Relaxed structures from a DFT study of butanal adsorbed on β-Si3N4(0001) with 6.0 F and 6.0 NH per nm²

They can include metastable forms and reference structures, such as a clean host or a free molecule. Learned potentials proposed many of the starting structures, and made any amorphous part.

A slab (C4F9H35N60OSi45), relaxed in r2SCAN+rVV10 with the first 60 atoms held:
154
Lattice="13.1581 0 0 -6.5791 11.3953 0 0 0 29" pbc="T T F"
H 10.907 0.976 5
H 6.859 1.361 5
H 1.971 1.461 5
H 4.328 4.775 5
H 0.28 5.159 5
H 8.55 5.26 5
H -2.251 8.573 5
H 6.859 8.957 5
H 1.971 9.058 5
H 4.546 1.866 5.36
H -0.657 2.727 5.36
H 9.268 3.005 5.359
H -2.033 5.664 5.36
H 5.922 6.525 5.36
H 2.689 6.803 5.359
H 4.546 9.463 5.36
H -0.657 10.323 5.36
H -3.89 10.602 5.359
N 8.772 0 6.197
Si 10.487 0.212 6.197
Si 7.731 1.379 6.197
Si 1.52 2.207 6.197
N -0.203 2.392 6.197
N 4.609 2.426 6.197
N 8.752 2.779 6.197
N 2.193 3.798 6.197
Si 3.908 4.011 6.197
Si 1.152 5.177 6.197
Si 8.099 6.006 6.197
N -1.97 6.225 6.197
N 6.376 6.191 6.197
N 2.173 6.577 6.197
N -4.386 7.597 6.197
Si -2.672 7.809 6.197
Si 7.731 8.975 6.197
Si 1.52 9.804 6.197
N -0.203 9.989 6.197
N 4.609 10.023 6.197
N -4.406 10.375 6.197
N 4.386 0 7.649
N 10.985 1.02 7.649
N 1.97 1.372 7.649
N 6.782 1.406 7.649
Si 5.059 1.591 7.649
Si -1.152 2.42 7.649
Si 9.251 3.586 7.649
N -2.193 3.799 7.649
N 4.406 4.818 7.649
N 0.203 5.205 7.649
N 8.549 5.171 7.649
Si -1.52 5.389 7.649
Si 5.427 6.218 7.649
Si 2.672 7.384 7.649
N 4.386 7.597 7.649
N -2.173 8.617 7.649
N 1.97 8.969 7.649
N 6.782 9.003 7.649
Si 5.059 9.188 7.649
Si -1.152 10.017 7.649
Si -3.908 11.183 7.649
N 8.77 -0.001 9.107
Si 10.487 0.201 9.092
Si 7.737 1.386 9.094
Si 1.51 2.209 9.094
N -0.218 2.385 9.103
N 4.623 2.417 9.102
N 8.756 2.794 9.102
N 2.194 3.798 9.106
Si 3.912 3.998 9.094
Si 1.162 5.184 9.092
Si 8.088 6.012 9.091
N -1.958 6.215 9.102
N 6.359 6.186 9.106
N 2.178 6.593 9.106
N -4.386 7.599 9.105
Si -2.669 7.8 9.094
Si 7.739 8.985 9.094
Si 1.506 9.806 9.094
N -0.219 9.981 9.102
N 4.62 10.011 9.106
N -4.405 10.392 9.102
N 10.948 1.025 10.537
N 1.986 1.395 10.541
N 6.794 1.385 10.542
N 4.378 4.816 10.544
N 0.217 5.171 10.536
N 8.572 5.198 10.535
N -2.201 8.618 10.542
N 1.98 8.995 10.545
N 6.797 8.98 10.543
N 4.386 0 10.645
Si 5.075 1.586 10.568
Si -1.166 2.404 10.565
Si 9.248 3.607 10.562
Si -1.499 5.383 10.563
Si 5.415 6.201 10.573
Si 2.662 7.404 10.574
Si 5.079 9.186 10.573
Si -1.163 10.005 10.569
Si -3.911 11.199 10.568
N -2.191 3.798 10.658
N 4.385 7.597 10.676
N -0.151 2.36 11.942
N 4.591 2.474 11.95
N 8.708 2.749 11.938
N 6.438 6.152 11.947
N -1.972 6.282 11.939
N 2.111 6.54 11.947
N 4.607 10.096 11.947
N -4.443 10.339 11.95
Si 10.459 0.229 11.982
Si 7.733 1.368 11.984
Si 1.534 2.215 11.985
Si 3.886 4.01 11.985
Si 1.15 5.147 11.981
Si 8.125 6.018 11.979
Si -2.688 7.813 11.982
Si 7.741 8.958 11.985
Si 1.525 9.824 11.986
N -0.157 9.979 11.952
N 8.766 0.005 12.143
N 2.19 3.794 12.139
N -4.384 7.596 12.134
H 4.503 1.882 12.771
H -0.621 2.595 12.807
H 9.142 3.041 12.804
H -1.943 5.757 12.804
H 5.973 6.398 12.811
H 2.566 6.813 12.809
H 4.622 9.567 12.81
H -0.631 10.353 12.775
H -3.907 10.585 12.778
F 10.923 1.066 13.259
F 1.995 1.41 13.28
F 6.811 1.398 13.28
F 4.345 4.856 13.259
F 0.192 5.13 13.258
F 8.62 5.199 13.257
F -2.223 8.601 13.284
F 6.78 8.934 13.26
F 2.035 9.001 13.259
O -2.089 11.328 13.909
H -0.381 9.323 14.833
H 0.477 10.851 14.906
C -2.239 11.371 15.111
H 3.445 0.481 15.53
C -0.063 10.118 15.511
H 1.731 9.08 16.127
C -1.294 10.785 16.103
C 0.858 9.549 16.581
H -1.88 10.087 16.718
H 5.553 0.198 16.799
H 0.347 8.795 17.183
H 1.211 10.332 17.257

A slab (C4F9H35N60OSi45), relaxed in r2SCAN+rVV10 with the first 60 atoms held:
154
Lattice="13.1581 0 0 -6.5791 11.3953 0 0 0 29" pbc="T T F"
H 10.907 0.976 5
H 6.859 1.361 5
H 1.971 1.461 5
H 4.328 4.775 5
H 0.28 5.159 5
H 8.55 5.26 5
H -2.251 8.573 5
H 6.859 8.957 5
H 1.971 9.058 5
H 4.546 1.866 5.36
H -0.657 2.727 5.36
H 9.268 3.005 5.359
H -2.033 5.664 5.36
H 5.922 6.525 5.36
H 2.689 6.803 5.359
H 4.546 9.463 5.36
H -0.657 10.323 5.36
H -3.89 10.602 5.359
N 8.772 0 6.197
Si 10.487 0.212 6.197
Si 7.731 1.379 6.197
Si 1.52 2.207 6.197
N -0.203 2.392 6.197
N 4.609 2.426 6.197
N 8.752 2.779 6.197
N 2.193 3.798 6.197
Si 3.908 4.011 6.197
Si 1.152 5.177 6.197
Si 8.099 6.006 6.197
N -1.97 6.225 6.197
N 6.376 6.191 6.197
N 2.173 6.577 6.197
N -4.386 7.597 6.197
Si -2.672 7.809 6.197
Si 7.731 8.975 6.197
Si 1.52 9.804 6.197
N -0.203 9.989 6.197
N 4.609 10.023 6.197
N -4.406 10.375 6.197
N 4.386 0 7.649
N 10.985 1.02 7.649
N 1.97 1.372 7.649
N 6.782 1.406 7.649
Si 5.059 1.591 7.649
Si -1.152 2.42 7.649
Si 9.251 3.586 7.649
N -2.193 3.799 7.649
N 4.406 4.818 7.649
N 0.203 5.205 7.649
N 8.549 5.171 7.649
Si -1.52 5.389 7.649
Si 5.427 6.218 7.649
Si 2.672 7.384 7.649
N 4.386 7.597 7.649
N -2.173 8.617 7.649
N 1.97 8.969 7.649
N 6.782 9.003 7.649
Si 5.059 9.188 7.649
Si -1.152 10.017 7.649
Si -3.908 11.183 7.649
N 8.771 -0.001 9.106
Si 10.487 0.2 9.092
Si 7.737 1.386 9.094
Si 1.51 2.21 9.094
N -0.218 2.386 9.102
N 4.623 2.417 9.102
N 8.754 2.795 9.103
N 2.195 3.798 9.105
Si 3.912 3.999 9.094
Si 1.162 5.184 9.091
Si 8.088 6.012 9.092
N -1.958 6.214 9.102
N 6.359 6.187 9.106
N 2.178 6.593 9.106
N -4.386 7.599 9.107
Si -2.668 7.8 9.094
Si 7.739 8.986 9.094
Si 1.507 9.807 9.094
N -0.219 9.982 9.101
N 4.621 10.011 9.106
N -4.405 10.393 9.102
N 10.949 1.025 10.536
N 1.985 1.395 10.542
N 6.794 1.382 10.541
N 4.379 4.817 10.544
N 0.216 5.171 10.535
N 8.572 5.2 10.537
N -2.198 8.618 10.542
N 1.982 8.995 10.543
N 6.799 8.981 10.545
N 4.386 0 10.645
Si 5.075 1.586 10.568
Si -1.167 2.405 10.563
Si 9.244 3.606 10.565
Si -1.501 5.381 10.562
Si 5.416 6.202 10.573
Si 2.663 7.404 10.573
Si 5.081 9.186 10.574
Si -1.164 10.006 10.567
Si -3.912 11.199 10.57
N 10.964 3.797 10.658
N 4.386 7.597 10.676
N -0.153 2.366 11.939
N 8.699 2.75 11.942
N 6.44 6.157 11.947
N -1.974 6.278 11.938
N 2.109 6.542 11.947
N -0.153 9.981 11.949
N 4.609 10.096 11.947
Si 10.462 0.229 11.981
Si 7.731 1.363 11.985
Si 1.531 2.22 11.982
N 4.597 2.476 11.95
Si 3.887 4.011 11.985
Si 1.15 5.148 11.979
Si 8.127 6.022 11.982
Si -2.682 7.813 11.984
Si 7.745 8.962 11.986
Si 1.53 9.824 11.984
N -4.438 10.341 11.953
N 8.77 0.005 12.138
N 2.192 3.796 12.135
N -4.379 7.6 12.143
H 4.54 1.889 12.778
H -0.622 2.602 12.805
H 9.137 3.039 12.807
H -1.937 5.757 12.805
H 5.975 6.407 12.81
H 2.556 6.821 12.811
H 4.619 9.566 12.81
H -0.621 10.357 12.769
H -3.883 10.569 12.778
F 10.926 1.067 13.258
F 1.981 1.422 13.284
F 6.804 1.365 13.28
F 4.347 4.856 13.26
F 0.192 5.129 13.257
F 8.62 5.201 13.259
F -2.195 8.596 13.281
F 6.779 8.933 13.261
F 2.033 9.003 13.259
O -2.296 11.346 13.902
H -4 9.351 14.893
H -4.85 10.885 14.893
C 4.443 0.01 15.102
H 5.349 0.506 15.507
C -4.319 10.176 15.534
C -3.087 10.854 16.108
H 7.034 9.174 16.179
C -5.251 9.657 16.619
H -2.507 10.173 16.749
H 3.227 0.29 16.777
H -4.749 8.925 17.256
H -5.604 10.468 17.26

A slab (C4F9H35N60OSi45), relaxed in r2SCAN+rVV10 with the first 60 atoms held:
154
Lattice="13.1581 0 0 -6.5791 11.3953 0 0 0 29" pbc="T T F"
H 10.907 0.976 5
H 6.859 1.361 5
H 1.971 1.461 5
H 4.328 4.775 5
H 0.28 5.159 5
H 8.55 5.26 5
H -2.251 8.573 5
H 6.859 8.957 5
H 1.971 9.058 5
H 4.546 1.866 5.36
H -0.657 2.727 5.36
H 9.268 3.005 5.359
H -2.033 5.664 5.36
H 5.922 6.525 5.36
H 2.689 6.803 5.359
H 4.546 9.463 5.36
H -0.657 10.323 5.36
H -3.89 10.602 5.359
N 8.772 0 6.197
Si 10.487 0.212 6.197
Si 7.731 1.379 6.197
Si 1.52 2.207 6.197
N -0.203 2.392 6.197
N 4.609 2.426 6.197
N 8.752 2.779 6.197
N 2.193 3.798 6.197
Si 3.908 4.011 6.197
Si 1.152 5.177 6.197
Si 8.099 6.006 6.197
N -1.97 6.225 6.197
N 6.376 6.191 6.197
N 2.173 6.577 6.197
N -4.386 7.597 6.197
Si -2.672 7.809 6.197
Si 7.731 8.975 6.197
Si 1.52 9.804 6.197
N -0.203 9.989 6.197
N 4.609 10.023 6.197
N -4.406 10.375 6.197
N 4.386 0 7.649
N 10.985 1.02 7.649
N 1.97 1.372 7.649
N 6.782 1.406 7.649
Si 5.059 1.591 7.649
Si -1.152 2.42 7.649
Si 9.251 3.586 7.649
N -2.193 3.799 7.649
N 4.406 4.818 7.649
N 0.203 5.205 7.649
N 8.549 5.171 7.649
Si -1.52 5.389 7.649
Si 5.427 6.218 7.649
Si 2.672 7.384 7.649
N 4.386 7.597 7.649
N -2.173 8.617 7.649
N 1.97 8.969 7.649
N 6.782 9.003 7.649
Si 5.059 9.188 7.649
Si -1.152 10.017 7.649
Si -3.908 11.183 7.649
N 8.771 -0.001 9.105
Si 10.487 0.2 9.091
Si 7.737 1.386 9.093
Si 1.51 2.209 9.094
N -0.219 2.389 9.102
N 4.624 2.416 9.103
N 8.754 2.795 9.102
N 2.195 3.797 9.107
Si 3.912 3.998 9.095
Si 1.161 5.183 9.092
Si 8.087 6.012 9.092
N -1.957 6.216 9.102
N 6.359 6.185 9.106
N 2.179 6.592 9.105
N -4.386 7.599 9.105
Si -2.669 7.8 9.093
Si 7.74 8.986 9.094
Si 1.508 9.806 9.093
N -0.218 9.982 9.101
N 4.621 10.011 9.106
N -4.404 10.392 9.102
N 10.949 1.028 10.534
N 1.982 1.394 10.54
N 6.794 1.381 10.541
N 4.379 4.813 10.546
N 0.216 5.172 10.537
N 8.57 5.2 10.537
N -2.201 8.62 10.54
N 1.985 8.992 10.541
N 6.8 8.98 10.544
N 4.386 0 10.649
Si 5.074 1.588 10.572
Si -1.171 2.41 10.561
Si 9.243 3.608 10.564
Si -1.5 5.387 10.566
Si 5.416 6.199 10.575
Si 2.665 7.4 10.572
Si 5.082 9.184 10.573
Si -1.165 10.006 10.566
Si -3.912 11.199 10.57
N -2.196 3.803 10.658
N 4.387 7.595 10.676
N -0.159 2.373 11.936
N 8.701 2.748 11.94
N 6.439 6.154 11.949
N -1.968 6.289 11.943
N 2.112 6.538 11.947
N -0.15 9.973 11.945
N 4.613 10.096 11.946
Si 10.466 0.228 11.979
Si 7.738 1.359 11.979
Si 1.523 2.216 11.981
N 4.592 2.469 11.957
Si 3.886 4.005 11.988
Si 1.15 5.145 11.982
Si 8.126 6.021 11.982
Si -2.687 7.821 11.984
Si 7.743 8.959 11.987
Si 1.535 9.82 11.982
N -4.437 10.337 11.953
N 8.775 0.001 12.132
N 2.19 3.79 12.141
N -4.381 7.598 12.14
H 4.484 1.872 12.779
H -0.627 2.598 12.804
H 9.142 3.034 12.805
H -1.939 5.765 12.807
H 5.974 6.409 12.811
H 2.566 6.812 12.809
H 4.644 9.575 12.814
H -0.626 10.309 12.775
H -3.898 10.576 12.782
F 10.925 1.067 13.257
F 1.951 1.394 13.271
F 6.82 1.351 13.28
F 4.345 4.855 13.26
F 0.193 5.131 13.259
F 8.622 5.198 13.258
F -2.216 8.631 13.274
F 6.778 8.932 13.259
F 2.03 9.003 13.261
O 4.319 0.192 13.986
H 5.357 2.577 14.768
C -1.851 11.308 15.092
H 2.906 2.185 15.296
H -1.825 10.243 15.407
H 3.415 3.82 15.707
C 5.016 2.362 15.782
C 3.557 2.766 15.951
C 5.256 0.891 16.089
H 6.331 0.661 16.153
H 5.645 2.959 16.447
H 3.225 2.612 16.981
H 4.857 0.606 17.071

A slab (C4F9H35N60OSi45), relaxed in r2SCAN+rVV10 with the first 60 atoms held:
154
Lattice="13.1581 0 0 -6.5791 11.3953 0 0 0 29" pbc="T T F"
H 10.907 0.976 5
H 6.859 1.361 5
H 1.971 1.461 5
H 4.328 4.775 5
H 0.28 5.159 5
H 8.55 5.26 5
H -2.251 8.573 5
H 6.859 8.957 5
H 1.971 9.058 5
H 4.546 1.866 5.36
H -0.657 2.727 5.36
H 9.268 3.005 5.359
H -2.033 5.664 5.36
H 5.922 6.525 5.36
H 2.689 6.803 5.359
H 4.546 9.463 5.36
H -0.657 10.323 5.36
H -3.89 10.602 5.359
N 8.772 0 6.197
Si 10.487 0.212 6.197
Si 7.731 1.379 6.197
Si 1.52 2.207 6.197
N -0.203 2.392 6.197
N 4.609 2.426 6.197
N 8.752 2.779 6.197
N 2.193 3.798 6.197
Si 3.908 4.011 6.197
Si 1.152 5.177 6.197
Si 8.099 6.006 6.197
N -1.97 6.225 6.197
N 6.376 6.191 6.197
N 2.173 6.577 6.197
N -4.386 7.597 6.197
Si -2.672 7.809 6.197
Si 7.731 8.975 6.197
Si 1.52 9.804 6.197
N -0.203 9.989 6.197
N 4.609 10.023 6.197
N -4.406 10.375 6.197
N 4.386 0 7.649
N 10.985 1.02 7.649
N 1.97 1.372 7.649
N 6.782 1.406 7.649
Si 5.059 1.591 7.649
Si -1.152 2.42 7.649
Si 9.251 3.586 7.649
N -2.193 3.799 7.649
N 4.406 4.818 7.649
N 0.203 5.205 7.649
N 8.549 5.171 7.649
Si -1.52 5.389 7.649
Si 5.427 6.218 7.649
Si 2.672 7.384 7.649
N 4.386 7.597 7.649
N -2.173 8.617 7.649
N 1.97 8.969 7.649
N 6.782 9.003 7.649
Si 5.059 9.188 7.649
Si -1.152 10.017 7.649
Si -3.908 11.183 7.649
N 8.772 0 9.104
Si 10.488 0.202 9.091
Si 7.738 1.386 9.093
Si 1.509 2.212 9.09
N -0.219 2.387 9.104
N 4.621 2.416 9.105
N 8.756 2.794 9.105
N 2.193 3.799 9.104
Si 3.91 4 9.093
Si 1.16 5.184 9.092
Si 8.089 6.009 9.093
N -1.958 6.214 9.105
N 6.361 6.185 9.105
N 2.177 6.593 9.104
N -4.386 7.597 9.104
Si -2.67 7.799 9.093
Si 7.739 8.982 9.093
Si 1.509 9.808 9.092
N -0.219 9.984 9.105
N 4.622 10.013 9.104
N -4.403 10.391 9.104
N 10.952 1.028 10.535
N 1.992 1.397 10.531
N 6.792 1.372 10.536
N 4.371 4.827 10.537
N 0.214 5.172 10.536
N 8.576 5.197 10.536
N -2.209 8.624 10.537
N 1.994 8.995 10.536
N 6.794 8.971 10.538
Si 5.076 1.59 10.573
Si -1.161 2.406 10.571
Si 9.245 3.602 10.572
Si -1.502 5.388 10.572
Si 5.417 6.204 10.572
Si 2.666 7.402 10.57
Si 5.077 9.186 10.571
Si -1.163 10.003 10.572
Si -3.914 11.199 10.57
N 4.386 0 10.673
N -2.191 3.798 10.676
N 4.387 7.598 10.673
N -0.139 2.355 11.947
N 4.61 2.5 11.948
N 8.688 2.743 11.945
N 6.439 6.151 11.945
N -1.968 6.298 11.947
N 2.11 6.545 11.945
N -0.143 9.948 11.947
N 4.612 10.098 11.946
N -4.467 10.34 11.946
Si 10.459 0.229 11.976
Si 7.724 1.351 11.982
Si 1.55 2.22 11.974
Si 3.887 4.029 11.984
Si 1.15 5.153 11.979
Si 8.126 6.016 11.982
Si -2.693 7.827 11.982
Si 7.729 8.948 11.982
Si 1.543 9.814 11.981
N 8.769 -0.001 12.129
N 2.193 3.801 12.134
N -4.386 7.596 12.135
H 4.628 1.977 12.815
H -0.589 2.667 12.8
H 9.118 3.034 12.815
H -1.946 5.772 12.813
H 5.971 6.374 12.815
H 2.552 6.827 12.811
H 4.614 9.565 12.807
H -0.608 10.192 12.813
H -4.002 10.607 12.805
F 2.061 1.389 13.233
F 10.914 1.07 13.252
F 6.767 1.328 13.254
F 4.345 4.878 13.252
F 0.19 5.131 13.252
F 8.627 5.196 13.254
F -2.236 8.67 13.255
F 6.772 8.934 13.26
F 2.049 8.996 13.253
H -1.631 3.167 14.619
H -0.264 0.888 14.675
H 0.894 3.107 14.988
C -1.166 3.412 15.579
H -1.076 4.497 15.638
C 0.109 1.224 15.65
C 0.191 2.739 15.741
H -5.231 10.797 15.759
C 1.402 0.507 15.895
O 2.437 1.033 16.216
H 12.54 0.819 16.37
H 11.297 3.087 16.356
H 0.631 3.013 16.703

A slab (C4F9H35N60OSi45), relaxed in r2SCAN+rVV10 with the first 60 atoms held:
154
Lattice="13.1581 0 0 -6.5791 11.3953 0 0 0 29" pbc="T T F"
H 10.907 0.976 5
H 6.859 1.361 5
H 1.971 1.461 5
H 4.328 4.775 5
H 0.28 5.159 5
H 8.55 5.26 5
H -2.251 8.573 5
H 6.859 8.957 5
H 1.971 9.058 5
H 4.546 1.866 5.36
H -0.657 2.727 5.36
H 9.268 3.005 5.359
H -2.033 5.664 5.36
H 5.922 6.525 5.36
H 2.689 6.803 5.359
H 4.546 9.463 5.36
H -0.657 10.323 5.36
H -3.89 10.602 5.359
N 8.772 0 6.197
Si 10.487 0.212 6.197
Si 7.731 1.379 6.197
Si 1.52 2.207 6.197
N -0.203 2.392 6.197
N 4.609 2.426 6.197
N 8.752 2.779 6.197
N 2.193 3.798 6.197
Si 3.908 4.011 6.197
Si 1.152 5.177 6.197
Si 8.099 6.006 6.197
N -1.97 6.225 6.197
N 6.376 6.191 6.197
N 2.173 6.577 6.197
N -4.386 7.597 6.197
Si -2.672 7.809 6.197
Si 7.731 8.975 6.197
Si 1.52 9.804 6.197
N -0.203 9.989 6.197
N 4.609 10.023 6.197
N -4.406 10.375 6.197
N 4.386 0 7.649
N 10.985 1.02 7.649
N 1.97 1.372 7.649
N 6.782 1.406 7.649
Si 5.059 1.591 7.649
Si -1.152 2.42 7.649
Si 9.251 3.586 7.649
N -2.193 3.799 7.649
N 4.406 4.818 7.649
N 0.203 5.205 7.649
N 8.549 5.171 7.649
Si -1.52 5.389 7.649
Si 5.427 6.218 7.649
Si 2.672 7.384 7.649
N 4.386 7.597 7.649
N -2.173 8.617 7.649
N 1.97 8.969 7.649
N 6.782 9.003 7.649
Si 5.059 9.188 7.649
Si -1.152 10.017 7.649
Si -3.908 11.183 7.649
N 8.773 0.001 9.107
Si 10.49 0.204 9.095
Si 7.738 1.386 9.093
Si 1.511 2.211 9.091
N -0.217 2.388 9.102
N 4.62 2.415 9.105
N 8.754 2.795 9.104
N 2.193 3.799 9.104
Si 3.909 4 9.092
Si 1.159 5.184 9.093
Si 8.09 6.01 9.092
N -1.958 6.215 9.104
N 6.361 6.186 9.103
N 2.175 6.592 9.104
N -4.386 7.598 9.104
Si -2.67 7.798 9.092
Si 7.738 8.982 9.092
Si 1.51 9.808 9.092
N -0.218 9.982 9.104
N 4.62 10.013 9.103
N -4.404 10.392 9.105
N 10.953 1.03 10.541
N 2.005 1.401 10.534
N 6.791 1.367 10.535
N 4.372 4.827 10.535
N 0.213 5.17 10.537
N 8.574 5.198 10.536
N -2.209 8.623 10.537
N 1.994 8.994 10.537
N 6.79 8.969 10.536
Si 5.076 1.587 10.57
Si -1.161 2.41 10.568
Si 9.24 3.601 10.573
Si -1.505 5.386 10.571
Si 5.418 6.205 10.569
Si 2.664 7.399 10.57
Si 5.073 9.185 10.568
Si -1.162 10 10.571
Si -3.914 11.198 10.57
N 10.962 3.798 10.67
N 4.385 7.595 10.671
N -2.193 11.392 10.677
N -0.129 2.366 11.931
N 4.613 2.5 11.945
N 8.673 2.75 11.945
N 6.438 6.152 11.944
N -1.968 6.296 11.947
N 2.106 6.543 11.945
N -0.142 9.94 11.947
N 4.601 10.094 11.939
N -4.478 10.344 11.947
Si 10.462 0.238 11.988
Si 7.722 1.354 11.984
Si 1.553 2.223 11.976
Si 3.89 4.03 11.98
Si 1.146 5.147 11.983
Si 8.125 6.014 11.982
Si -2.694 7.825 11.981
Si 7.726 8.944 11.978
Si 1.545 9.814 11.98
N 8.766 -0.001 12.14
N 2.199 3.802 12.134
N -4.386 7.597 12.133
H 4.661 1.986 12.815
H -0.625 2.493 12.804
H 9.137 2.995 12.813
H -1.961 5.764 12.809
H 5.97 6.381 12.812
H 2.551 6.822 12.81
H 4.642 9.568 12.804
H -0.606 10.197 12.809
H -4.016 10.611 12.808
F 6.752 1.314 13.249
O 10.963 1.129 13.28
F 2.032 1.403 13.26
F 4.35 4.871 13.255
F 0.194 5.128 13.261
F 8.624 5.201 13.257
F -2.24 8.671 13.256
F 6.767 8.918 13.255
F 2.049 9.001 13.26
H 13.038 0.033 14.283
C 10.514 0.975 14.583
H 9.953 0.039 14.708
F 9.59 1.999 14.824
C 12.704 0.006 15.323
H -1.045 2.092 15.398
C 11.666 1.102 15.543
H 5.656 10.421 15.47
H 1.255 1.097 16.081
H -5.11 10.742 16.074
C 0.746 0.146 16.248
H 11.273 1.069 16.563
H 0.448 0.104 17.298
